Relaxed structures from a DFT study of CoCp2 adsorbed on amorphous HfO2 with 6.7 OH per nm²

They can include metastable forms and reference structures, such as a clean host or a free molecule. Learned potentials proposed many of the starting structures, and made any amorphous part.

A slab (C10CoH24Hf28O63, net moment 1 μB), relaxed in r2SCAN+rVV10 with the first 49 atoms held:
126
Lattice="11.0452 0 0 -0.3012 10.8186 0 0 0 34" pbc="T T F"
H 3.936 6.808 5
O 4.146 7.473 5.655
H 0.503 1.544 6.021
H 2.618 3.776 6.006
O 1.034 0.885 6.479
O 1.971 3.436 6.627
H 6.892 8.544 6.691
O 1.544 9.102 6.869
O 9.528 8.735 7.066
Hf 3.057 7.979 7.209
H 4.377 10.627 7.22
O 2.018 6.307 7.3
O 4.565 9.685 7.311
O 6.901 8.257 7.61
Hf -0.088 9.996 7.559
O 10.165 4.413 7.75
Hf 2.333 1.742 7.914
O 4.261 1.958 7.916
Hf 1.026 4.792 7.981
H 6.879 6.044 7.958
O 9.872 0.572 8.287
O 6.962 5.309 8.578
O 7.571 2.533 8.751
Hf 8.725 8.243 8.782
O 1.72 0.124 8.932
Hf 5.617 9.168 9.042
O 1.548 3.061 9.13
Hf 8.717 4.309 9.109
O 3.958 7.954 9.117
Hf 5.618 2.347 9.356
O 9.403 6.454 9.389
O 10.53 9.066 9.431
O 5.564 0.263 9.567
Hf 8.797 1.012 9.78
O 7.66 9.826 9.836
O 0.983 5.385 9.872
O 5.046 4.194 9.951
O 6.887 7.56 9.973
O 9.74 2.813 10.215
Hf 6.206 5.764 10.69
O 1.466 8.172 10.661
Hf 0.733 10.249 10.7
Hf -0.152 6.857 10.828
Hf 0.517 3.438 10.92
O 7.726 4.499 10.956
O 4.279 2.079 11.061
O 6.846 1.814 11.203
Hf 3.387 7.977 11.179
O 5.192 9.052 11.168
O 9.96 0.165 11.26
O 0.983 1.481 11.339
O 4.175 6.114 11.332
O 2.796 10.179 11.546
Hf 5.154 0.298 11.633
O 10.298 5.039 11.596
Hf 7.384 8.695 11.746
Hf 4.029 3.996 11.778
O 9.409 8.093 11.792
O 2.084 3.894 12.159
O 6.74 6.886 12.47
O 6.692 10.459 12.488
Hf 7.484 3.13 12.603
O 5.783 4.253 12.604
O 0.452 9.908 12.729
O 0.393 6.872 12.92
Hf 10.787 1.064 12.985
O -0.073 3.156 13.229
O 3.016 8.115 13.244
O 8.859 1.727 13.262
O 4.436 0.146 13.527
Hf 10.23 5.156 13.581
O 8.29 4.698 13.8
Hf 10.161 8.597 13.751
O 7.945 8.766 13.838
Hf 2.253 10.085 13.761
H 5.808 4.873 13.911
O 3.207 5.219 14.023
Hf 7.908 0.129 14.143
O 1.563 1.229 14.07
O 6.569 1.87 14.097
O 3.894 2.856 14.215
Hf 1.863 3.333 14.152
Hf 7.429 6.698 14.384
Hf 1.929 6.808 14.38
O 9.629 10.522 14.393
O 9.47 6.841 14.623
O 0.752 5.045 14.828
O 5.891 5.317 14.831
O 0.992 8.63 14.86
Hf 4.912 1.355 15.068
H 8.958 2.697 15.623
O 3.107 10.712 15.707
O 6.226 10.7 15.699
Hf 4.205 4.713 15.804
O 6.657 7.645 15.965
H 6.118 9.773 15.983
H 0.603 0.659 16.13
O 2.411 3.558 16.226
O 2.954 6.478 16.176
H 2.519 10.759 16.47
O 5.102 2.861 16.566
H 6.09 7.135 16.566
C 8.924 2.86 16.692
H 1.722 4.056 16.682
H 10.402 4.522 16.966
H 3.148 6.949 16.99
H 5.91 2.935 17.093
C 0.389 0.633 17.188
H 9.463 9.954 17.294
H 7.381 1.382 17.387
C 9.682 3.842 17.4
O 4.937 5.591 17.472
C 8.027 2.219 17.613
C 10.128 10.631 17.81
H 1.878 2.06 18.042
H 5.607 5.181 18.022
Co 10.052 1.863 18.104
C 1.074 1.359 18.202
C 9.361 3.71 18.769
C 8.332 2.712 18.901
C 10.432 0.101 19.184
C 0.397 1.099 19.422
H 9.794 4.274 19.581
H 7.887 2.386 19.829
H 9.461 10.512 19.926
H 0.626 1.54 20.38

A slab (C10CoH24Hf28O63, net moment 1 μB), relaxed in r2SCAN+rVV10 with the first 49 atoms held:
126
Lattice="11.0452 0 0 -0.3012 10.8186 0 0 0 34" pbc="T T F"
H 3.936 6.808 5
O 4.146 7.473 5.655
H 0.503 1.544 6.021
H 2.618 3.776 6.006
O 1.034 0.885 6.479
O 1.971 3.436 6.627
H 6.892 8.544 6.691
O 1.544 9.102 6.869
O 9.528 8.735 7.066
Hf 3.057 7.979 7.209
H 4.377 10.627 7.22
O 2.018 6.307 7.3
O 4.565 9.685 7.311
O 6.901 8.257 7.61
Hf -0.088 9.996 7.559
O 10.165 4.413 7.75
Hf 2.333 1.742 7.914
O 4.261 1.958 7.916
Hf 1.026 4.792 7.981
H 6.879 6.044 7.958
O 9.872 0.572 8.287
O 6.962 5.309 8.578
O 7.571 2.533 8.751
Hf 8.725 8.243 8.782
O 1.72 0.124 8.932
Hf 5.617 9.168 9.042
O 1.548 3.061 9.13
Hf 8.717 4.309 9.109
O 3.958 7.954 9.117
Hf 5.618 2.347 9.356
O 9.403 6.454 9.389
O 10.53 9.066 9.431
O 5.564 0.263 9.567
Hf 8.797 1.012 9.78
O 7.66 9.826 9.836
O 0.983 5.385 9.872
O 5.046 4.194 9.951
O 6.887 7.56 9.973
O 9.74 2.813 10.215
Hf 6.206 5.764 10.69
O 1.466 8.172 10.661
Hf 0.733 10.249 10.7
Hf -0.152 6.857 10.828
Hf 0.517 3.438 10.92
O 7.726 4.499 10.956
O 4.279 2.079 11.061
O 6.846 1.814 11.203
Hf 3.387 7.977 11.179
O 5.192 9.052 11.168
O 9.96 0.165 11.26
O 0.983 1.481 11.339
O 4.174 6.114 11.332
O 2.796 10.179 11.547
Hf 5.154 0.299 11.634
O 10.297 5.039 11.595
Hf 7.384 8.695 11.746
Hf 4.029 3.996 11.778
O 9.408 8.093 11.791
O 2.084 3.894 12.159
O 6.741 6.886 12.47
O 6.692 10.459 12.489
Hf 7.484 3.13 12.602
O 5.783 4.253 12.603
O 0.453 9.908 12.728
O 0.394 6.872 12.919
Hf 10.786 1.064 12.984
O -0.073 3.156 13.228
O 3.017 8.115 13.243
O 8.859 1.726 13.263
O 4.437 0.143 13.529
Hf 10.23 5.155 13.58
O 8.29 4.696 13.802
Hf 10.161 8.597 13.75
O 7.944 8.765 13.839
Hf 2.253 10.085 13.761
H 5.807 4.875 13.909
O 3.208 5.22 14.022
Hf 7.908 0.129 14.144
O 1.563 1.229 14.07
O 6.566 1.87 14.091
O 3.894 2.856 14.215
Hf 1.863 3.333 14.152
Hf 7.431 6.698 14.384
Hf 1.929 6.808 14.379
O 9.629 10.521 14.39
O 9.471 6.84 14.622
O 0.753 5.045 14.826
O 5.891 5.319 14.83
O 0.993 8.63 14.859
Hf 4.912 1.356 15.068
H 8.802 2.606 15.656
O 3.107 10.714 15.708
O 6.232 10.713 15.707
Hf 4.206 4.714 15.803
O 6.664 7.642 15.97
H 6.123 9.787 15.998
H 0.554 0.617 16.115
O 2.411 3.561 16.226
O 2.953 6.479 16.176
H 2.518 10.76 16.469
O 5.103 2.864 16.564
H 6.095 7.133 16.569
C 8.84 2.811 16.718
H 1.724 4.063 16.681
H 10.372 4.447 16.809
H 3.149 6.95 16.989
H 5.905 2.936 17.1
C 0.355 0.606 17.176
C 9.667 3.809 17.323
H 9.416 9.944 17.323
O 4.938 5.593 17.471
H 7.321 1.406 17.584
C 7.993 2.24 17.725
C 10.095 10.62 17.82
H 1.871 2.028 17.991
H 5.611 5.185 18.02
Co 10.044 1.86 18.1
C 1.064 1.334 18.171
C 9.435 3.758 18.713
C 8.404 2.784 18.965
C 10.422 0.106 19.191
C 0.402 1.096 19.402
H 9.933 4.352 19.464
H 8.019 2.515 19.937
H 9.458 10.534 19.948
H 0.65 1.545 20.352

A slab (C10CoH24Hf28O63, net moment 1 μB), relaxed in r2SCAN+rVV10 with the first 49 atoms held:
126
Lattice="11.0452 0 0 -0.3012 10.8186 0 0 0 34" pbc="T T F"
H 3.936 6.808 5
O 4.146 7.473 5.655
H 0.503 1.544 6.021
H 2.618 3.776 6.006
O 1.034 0.885 6.479
O 1.971 3.436 6.627
H 6.892 8.544 6.691
O 1.544 9.102 6.869
O 9.528 8.735 7.066
Hf 3.057 7.979 7.209
H 4.377 10.627 7.22
O 2.018 6.307 7.3
O 4.565 9.685 7.311
O 6.901 8.257 7.61
Hf -0.088 9.996 7.559
O 10.165 4.413 7.75
Hf 2.333 1.742 7.914
O 4.261 1.958 7.916
Hf 1.026 4.792 7.981
H 6.879 6.044 7.958
O 9.872 0.572 8.287
O 6.962 5.309 8.578
O 7.571 2.533 8.751
Hf 8.725 8.243 8.782
O 1.72 0.124 8.932
Hf 5.617 9.168 9.042
O 1.548 3.061 9.13
Hf 8.717 4.309 9.109
O 3.958 7.954 9.117
Hf 5.618 2.347 9.356
O 9.403 6.454 9.389
O 10.53 9.066 9.431
O 5.564 0.263 9.567
Hf 8.797 1.012 9.78
O 7.66 9.826 9.836
O 0.983 5.385 9.872
O 5.046 4.194 9.951
O 6.887 7.56 9.973
O 9.74 2.813 10.215
Hf 6.206 5.764 10.69
O 1.466 8.172 10.661
Hf 0.733 10.249 10.7
Hf -0.152 6.857 10.828
Hf 0.517 3.438 10.92
O 7.726 4.499 10.956
O 4.279 2.079 11.061
O 6.846 1.814 11.203
Hf 3.387 7.977 11.179
O 5.192 9.052 11.168
O 9.966 0.162 11.25
O 0.984 1.479 11.337
O 4.175 6.113 11.33
O 2.796 10.166 11.544
Hf 5.174 0.302 11.637
O 10.291 5.04 11.588
Hf 4.028 4.002 11.762
O 9.401 8.089 11.795
Hf 7.378 8.707 11.758
O 2.09 3.878 12.159
O 6.734 6.887 12.472
O 6.689 10.462 12.528
Hf 7.478 3.121 12.613
O 5.771 4.243 12.611
O 0.449 9.895 12.723
O 0.391 6.865 12.918
Hf 10.782 1.06 12.981
O 8.852 1.716 13.236
O -0.076 3.156 13.212
O 3.014 8.104 13.246
O 4.398 0.177 13.512
Hf 10.22 5.152 13.57
Hf 10.151 8.587 13.749
Hf 2.239 10.079 13.744
O 8.282 4.688 13.812
H 5.798 4.859 13.926
O 7.939 8.755 13.855
O 3.195 5.202 14.021
O 1.573 1.228 14.057
O 6.553 1.873 14.109
Hf 1.858 3.322 14.15
Hf 7.93 0.145 14.2
O 3.896 2.866 14.305
Hf 7.416 6.694 14.38
Hf 1.922 6.801 14.378
O 9.639 10.504 14.359
O 9.456 6.828 14.625
O 0.734 5.039 14.822
O 5.88 5.299 14.849
O 0.985 8.612 14.866
Hf 4.913 1.306 15.077
O 6.128 10.616 15.644
O 3.095 10.653 15.698
Hf 4.181 4.659 15.793
H 10.191 3.225 15.914
H 6.021 9.672 15.874
O 6.617 7.64 15.961
O 2.948 6.438 16.18
H 7.769 2.161 16.327
O 2.336 3.581 16.251
C 9.998 2.276 16.392
C 8.71 1.672 16.542
H 6.024 7.127 16.53
H 2.502 10.637 16.453
O 5.039 2.781 16.615
H 1.664 4.173 16.612
C 10.991 1.395 16.931
H 1.009 1.576 16.911
H 3.168 6.903 16.991
C 8.909 0.513 17.351
C 10.318 0.312 17.529
H 5.343 2.78 17.523
O 4.911 5.507 17.492
H 7.831 10.674 17.711
H 5.694 5.185 17.942
H 10.471 10.297 18.043
Co 9.699 2.109 18.401
H 9.652 4.913 18.552
C 9.629 4.02 19.159
H 7.446 3.6 19.367
H 0.765 3.636 19.542
C 8.467 3.338 19.596
C 10.783 3.345 19.699
C 8.903 2.176 20.294
C 10.334 2.222 20.413
H 8.265 1.414 20.716
H 10.95 1.484 20.902

A slab (C10CoH24Hf28O63, net moment 1 μB), relaxed in r2SCAN+rVV10 with the first 49 atoms held:
126
Lattice="11.0452 0 0 -0.3012 10.8186 0 0 0 34" pbc="T T F"
H 3.936 6.808 5
O 4.146 7.473 5.655
H 0.503 1.544 6.021
H 2.618 3.776 6.006
O 1.034 0.885 6.479
O 1.971 3.436 6.627
H 6.892 8.544 6.691
O 1.544 9.102 6.869
O 9.528 8.735 7.066
Hf 3.057 7.979 7.209
H 4.377 10.627 7.22
O 2.018 6.307 7.3
O 4.565 9.685 7.311
O 6.901 8.257 7.61
Hf -0.088 9.996 7.559
O 10.165 4.413 7.75
Hf 2.333 1.742 7.914
O 4.261 1.958 7.916
Hf 1.026 4.792 7.981
H 6.879 6.044 7.958
O 9.872 0.572 8.287
O 6.962 5.309 8.578
O 7.571 2.533 8.751
Hf 8.725 8.243 8.782
O 1.72 0.124 8.932
Hf 5.617 9.168 9.042
O 1.548 3.061 9.13
Hf 8.717 4.309 9.109
O 3.958 7.954 9.117
Hf 5.618 2.347 9.356
O 9.403 6.454 9.389
O 10.53 9.066 9.431
O 5.564 0.263 9.567
Hf 8.797 1.012 9.78
O 7.66 9.826 9.836
O 0.983 5.385 9.872
O 5.046 4.194 9.951
O 6.887 7.56 9.973
O 9.74 2.813 10.215
Hf 6.206 5.764 10.69
O 1.466 8.172 10.661
Hf 0.733 10.249 10.7
Hf -0.152 6.857 10.828
Hf 0.517 3.438 10.92
O 7.726 4.499 10.956
O 4.279 2.079 11.061
O 6.846 1.814 11.203
Hf 3.387 7.977 11.179
O 5.192 9.052 11.168
O 9.955 0.166 11.265
O 0.98 1.478 11.341
O 4.174 6.112 11.329
O 2.796 10.179 11.548
Hf 5.152 0.298 11.634
O 10.304 5.039 11.601
Hf 7.385 8.696 11.745
Hf 4.026 4.003 11.773
O 9.408 8.092 11.791
O 2.088 3.874 12.164
O 6.732 6.888 12.468
O 6.691 10.459 12.487
Hf 7.489 3.13 12.594
O 5.777 4.239 12.608
O 0.452 9.906 12.729
O 0.394 6.873 12.921
Hf 10.79 1.065 12.993
O -0.07 3.154 13.232
O 3.021 8.112 13.24
O 8.86 1.727 13.266
O 4.437 0.146 13.531
Hf 10.232 5.152 13.59
O 8.28 4.718 13.759
Hf 10.163 8.595 13.753
O 7.946 8.765 13.835
Hf 2.25 10.085 13.762
H 5.813 4.859 13.921
O 3.218 5.204 14.016
Hf 7.913 0.126 14.139
O 1.567 1.223 14.078
O 6.569 1.868 14.094
Hf 1.861 3.328 14.166
O 3.896 2.852 14.275
Hf 7.431 6.693 14.375
Hf 1.939 6.8 14.377
O 9.631 10.522 14.403
O 9.469 6.841 14.621
O 0.766 5.051 14.82
O 5.902 5.299 14.843
O 1.001 8.623 14.861
Hf 4.925 1.34 15.079
H 7.88 2.975 15.715
O 3.119 10.692 15.712
O 6.247 10.7 15.711
Hf 4.205 4.681 15.803
O 6.65 7.637 15.962
H 6.148 9.768 15.988
O 2.394 3.566 16.247
O 2.986 6.473 16.163
H 10.163 1.704 16.442
C 8.585 3.316 16.458
H 2.515 10.75 16.458
O 5.138 2.838 16.579
H 6.064 7.137 16.551
H 1.698 4.087 16.667
C 9.814 2.654 16.826
H 3.176 6.928 16.986
H 7.7 5.263 17.116
H 5.901 2.921 17.165
C 8.498 4.535 17.175
O 4.932 5.54 17.492
C 10.444 3.435 17.813
H 6.551 0.849 18.113
C 9.596 4.565 18.079
H 5.58 5.11 18.055
H 0.303 3.182 18.345
Co 8.52 2.852 18.471
H 9.795 5.34 18.803
C 7.108 1.389 18.865
H 8.927 0.098 19.084
C 8.372 0.968 19.399
H 5.758 3.093 19.415
C 6.692 2.568 19.548
C 8.784 1.936 20.33
C 7.766 2.954 20.389
H 9.714 1.947 20.877
H 7.798 3.836 21.011
